Relaxed surfaces of ZnSe2 (Pa-3)

Miller indices refer to the conventional cell with roughly a = 6.3 Å. A slab's termination, or an adsorbate's site, needn't be the most stable one. Unless it was free, the lattice is the bulk crystal's, which may come from another functional.

A (210) slab (32 Se and 16 Zn atoms), relaxed in r2SCAN:
48
Lattice="6.307 0 0 0 14.1029 0 0 0 25.2223" pbc="T T F"
Se 2.349 2.563 7.205
Se 5.946 10.617 7.49
Se 5.801 0.228 7.804
Zn 3.702 10.95 7.94
Se 3.882 7.294 7.979
Se 0.378 2.371 8.431
Zn 3.61 1.037 8.464
Zn 6.062 8.361 8.644
Se 2.449 9.055 8.664
Se 0.744 5.907 8.828
Se 2.496 12.875 8.824
Zn 6.223 12.267 9.349
Zn 3.091 5.881 9.895
Se 5.66 5.231 10.624
Se 3.921 12.294 10.656
Se 3.97 1.872 10.873
Se 5.621 8.886 11.039
Zn 3.147 9.828 11.182
Zn 0.145 2.797 11.372
Se 2.564 3.725 11.368
Se 0.699 10.764 11.434
Se 0.751 0.325 11.599
Se 2.498 7.359 11.82
Zn 6.259 6.829 12.544
Zn 3.105 0.222 12.678
Se 5.652 13.795 13.403
Se 3.905 6.726 13.624
Se 3.853 10.39 13.788
Se 5.718 3.327 13.854
Zn 3.299 4.254 13.85
Zn 6.3 11.327 14.041
Se 2.468 12.269 14.183
Se 0.817 5.179 14.349
Se 2.506 1.821 14.598
Se 0.768 8.86 14.566
Zn 6.244 1.17 15.327
Zn 3.069 8.887 15.873
Se 3.897 1.145 16.395
Se 5.649 8.279 16.399
Se 5.602 12.099 16.559
Zn 2.909 12.793 16.578
Se 3.531 4.68 16.792
Zn 0.457 6.015 16.758
Se 0.729 13.86 17.243
Zn 0.548 10.204 17.282
Se 2.648 6.823 17.418
Se 2.792 10.538 17.733
Se 5.502 4.488 18.017

A (210) slab (32 Se and 16 Zn atoms), relaxed in r2SCAN with the first 20 atoms held:
48
Lattice="6.307 0 0 0 14.1029 0 0 0 24.3059" pbc="T T F"
Se 3.837 1.904 9.979
Se 5.624 8.956 9.979
Zn 0 2.821 10.284
Zn 3.154 9.872 10.284
Se 2.47 3.737 10.59
Se 0.683 10.788 10.59
Se 0.683 0.305 10.778
Se 2.47 7.357 10.778
Zn 3.154 0 11.695
Zn 0 7.051 11.695
Se 3.837 6.746 12.611
Se 5.624 13.797 12.611
Se 5.624 3.314 12.8
Se 3.837 10.366 12.8
Zn 3.154 4.231 13.105
Zn 0 11.282 13.105
Se 0.683 5.147 13.41
Se 2.47 12.199 13.41
Se 2.47 1.716 13.599
Se 0.683 8.767 13.599
Se 2.174 2.549 6.325
Se 0.979 9.601 6.325
Se 5.59 0.268 6.985
Se 3.871 7.319 6.985
Se 0.159 2.439 7.495
Se 2.994 9.49 7.495
Zn 3.32 0.977 7.644
Zn 6.141 8.029 7.644
Se 0.79 5.786 7.944
Se 2.363 12.837 7.944
Zn 3.156 5.879 8.932
Zn 6.305 12.93 8.932
Se 5.621 5.275 9.742
Se 3.839 12.326 9.742
Zn 0.069 1.623 14.784
Zn 3.085 8.675 14.784
Se 3.844 1.052 15.446
Se 5.617 8.104 15.446
Se 3.951 4.942 15.673
Se 5.51 11.993 15.673
Zn 0.427 5.363 15.84
Zn 2.727 12.414 15.84
Zn 2.744 3.001 16.346
Zn 0.409 10.053 16.346
Se 2.467 6.647 16.391
Se 0.686 13.699 16.391
Se 0.472 3.14 16.815
Se 2.681 10.192 16.815

A (100) slab (16 Se and 8 Zn atoms), relaxed in r2SCAN with the first 12 atoms held:
24
Lattice="6.307 0 0 0 6.307 0 0 0 24.7667" pbc="T T F"
Se 2.47 0.683 10.124
Se 0.683 3.837 10.124
Zn 0 0 10.807
Zn 3.154 3.154 10.807
Se 5.624 2.47 11.49
Se 3.837 5.624 11.49
Se 2.47 2.47 13.277
Se 0.683 5.624 13.277
Zn 3.154 0 13.96
Zn 0 3.154 13.96
Se 5.624 0.683 14.643
Se 3.837 3.837 14.643
Se 2.491 2.301 6.856
Se 0.662 5.455 6.856
Zn 0.247 3.043 7.807
Zn 2.906 6.197 7.807
Se 5.623 0.598 8.19
Se 3.838 3.752 8.19
Se 2.469 0.598 16.577
Se 0.684 3.752 16.577
Zn 3.401 3.043 16.96
Zn 6.06 6.197 16.96
Se 5.645 2.301 17.91
Se 3.816 5.455 17.91

A (201) slab (32 Se and 16 Zn atoms), relaxed in r2SCAN with the first 20 atoms held:
48
Lattice="6.307 0 0 0 14.1029 0 0 0 24.7997" pbc="T T F"
Zn 0 2.821 10.284
Zn 3.154 9.872 10.284
Se 3.837 1.904 10.59
Se 2.47 12.387 10.778
Se 5.624 10.178 11.201
Se 0.683 6.558 11.389
Zn 3.154 5.641 11.695
Zn 0 12.693 11.695
Se 5.624 4.725 12
Se 0.683 1.105 12.189
Se 3.837 12.998 12.611
Se 2.47 9.378 12.8
Zn 3.154 1.41 13.105
Zn 0 8.462 13.105
Se 3.837 7.545 13.41
Se 2.47 3.925 13.599
Se 5.624 1.716 14.021
Se 0.683 12.199 14.21
Zn 0 4.231 14.515
Zn 3.154 11.282 14.515
Se 1.879 2.679 6.604
Se 2.453 12.202 7.071
Se 5.327 4.925 7.384
Se 4.007 10.476 7.686
Se 6.153 2.689 7.751
Zn 2.968 4.412 7.845
Se 2.245 6.778 7.912
Zn 0.07 11.542 8.112
Zn 3.601 13.354 8.851
Zn 6.242 6.674 9.017
Se 5.912 13.626 9.19
Se 0.665 9.495 9.372
Se 3.755 7.352 9.692
Se 2.441 3.76 10.165
Se 5.594 10.343 14.634
Se 0.602 6.751 15.108
Se 3.819 4.608 15.428
Se 2.759 0.477 15.609
Zn 3.089 7.429 15.783
Zn 0.448 0.749 15.949
Zn 3.223 2.561 16.688
Se 5.398 7.325 16.888
Zn 6.121 9.691 16.955
Se 3 11.414 17.048
Se 0.853 3.627 17.114
Se 2.173 9.178 17.415
Se 5.606 1.901 17.729
Se 5.033 11.424 18.196

A (511) slab (72 Se and 36 Zn atoms), relaxed in r2SCAN with the first 45 atoms held:
108
Lattice="8.9195 0 0 4.4597 23.1734 0 0 0 26.4416" pbc="T T F"
Zn 2.23 9.012 10.925
Zn 6.69 9.012 10.925
Zn 4.46 20.599 10.925
Zn 8.919 20.599 10.925
Se 9.885 11.343 10.975
Se 10.183 22.93 10.975
Se 11.149 17.337 11.137
Se 4.46 10.414 11.238
Se 4.46 3.318 11.825
Se 11.149 19.568 11.926
Se 7.953 2.389 12.088
Zn 2.23 4.721 12.138
Zn 6.69 4.721 12.138
Se 3.196 13.976 12.088
Zn 4.46 16.307 12.138
Zn 8.919 16.307 12.138
Se 5.426 7.052 12.189
Se 5.724 18.639 12.189
Se 6.69 13.046 12.351
Se 8.919 6.123 12.452
Se 4.46 22.201 13.039
Se 6.69 15.277 13.14
Se 7.656 9.684 13.302
Se 7.953 21.271 13.302
Zn 2.23 0.429 13.352
Zn 6.69 0.429 13.352
Se 0.966 2.761 13.403
Zn 4.46 12.016 13.352
Zn 8.919 12.016 13.352
Se 10.183 14.347 13.403
Se 2.23 8.755 13.565
Se 4.46 1.831 13.666
Se 8.919 17.909 14.253
Se 2.23 10.986 14.353
Se 3.196 5.393 14.516
Se 3.494 16.98 14.516
Zn 4.46 7.724 14.566
Zn 8.919 7.724 14.566
Se 5.724 10.056 14.616
Zn 6.69 19.311 14.566
Zn 11.149 19.311 14.566
Se 9.885 21.643 14.616
Se 6.69 4.463 14.779
Se 4.46 20.713 14.879
Se 4.46 13.618 15.466
Se 8.007 19.264 7.006
Se 4.648 20.811 7.016
Se 8.683 23.131 7.032
Zn 6.954 21.465 7.549
Zn 10.457 21.866 7.89
Se 8.732 16.071 8.047
Se 3.079 3.677 8.121
Se 3.455 15.26 8.264
Se 9.913 19.552 8.387
Se 6.741 2.572 8.56
Zn 6.747 17.806 8.648
Zn 10.851 17.202 8.681
Se 4.532 19.091 8.665
Zn 4.2 1.639 8.852
Se 6.417 4.797 9.339
Se 4.385 11.89 9.341
Zn 8.65 5.432 9.44
Se 7.934 10.923 9.61
Se 5.378 15.613 9.635
Se 12.08 22.48 9.569
Zn 8.743 1.706 9.841
Se 1.417 3.805 9.777
Zn 11.288 13.52 9.798
Zn 6.533 13.169 9.898
Se 8.883 14.566 9.881
Se 6.725 21.546 10.044
Se 2.218 0.688 10.516
Se 8.892 7.603 10.53
Se 3.493 6.776 10.777
Se 7.685 18.261 10.921
Zn 9.054 3.633 15.543
Se 6.634 6.704 15.561
Zn 4.253 3.236 15.652
Se 7.941 12.757 15.805
Se 5.444 17.38 15.772
Se 7.636 1.186 15.867
Se 1.292 5.87 15.877
Zn 6.583 15.052 15.936
Zn 11.213 15.189 15.916
Se 2.213 0.277 16.137
Se 8.869 16.393 16.052
Zn 7.158 10.553 16.55
Zn 10.715 10.208 16.673
Zn 9.035 22.653 16.719
Se 2.139 2.549 16.866
Zn 13.018 22.162 16.871
Se 8.782 8.957 17.033
Se 7.516 20.122 16.995
Se 9.931 12.981 17.115
Se 5.699 1.687 17.167
Se 3.738 8.896 17.319
Se 11.027 19.201 17.285
Se 4.21 12.719 17.69
Zn 8.692 18.036 17.962
Zn 4.544 18.207 17.952
Se 5.161 10.619 18.128
Se 10.913 21.445 18.079
Se 3.211 15.93 18.217
Se 5.549 20.503 18.297
Zn 8.963 14.625 18.618
Se 6.615 14.971 18.57
Se 6.648 17.246 19.264
Se 10.212 16.402 19.534
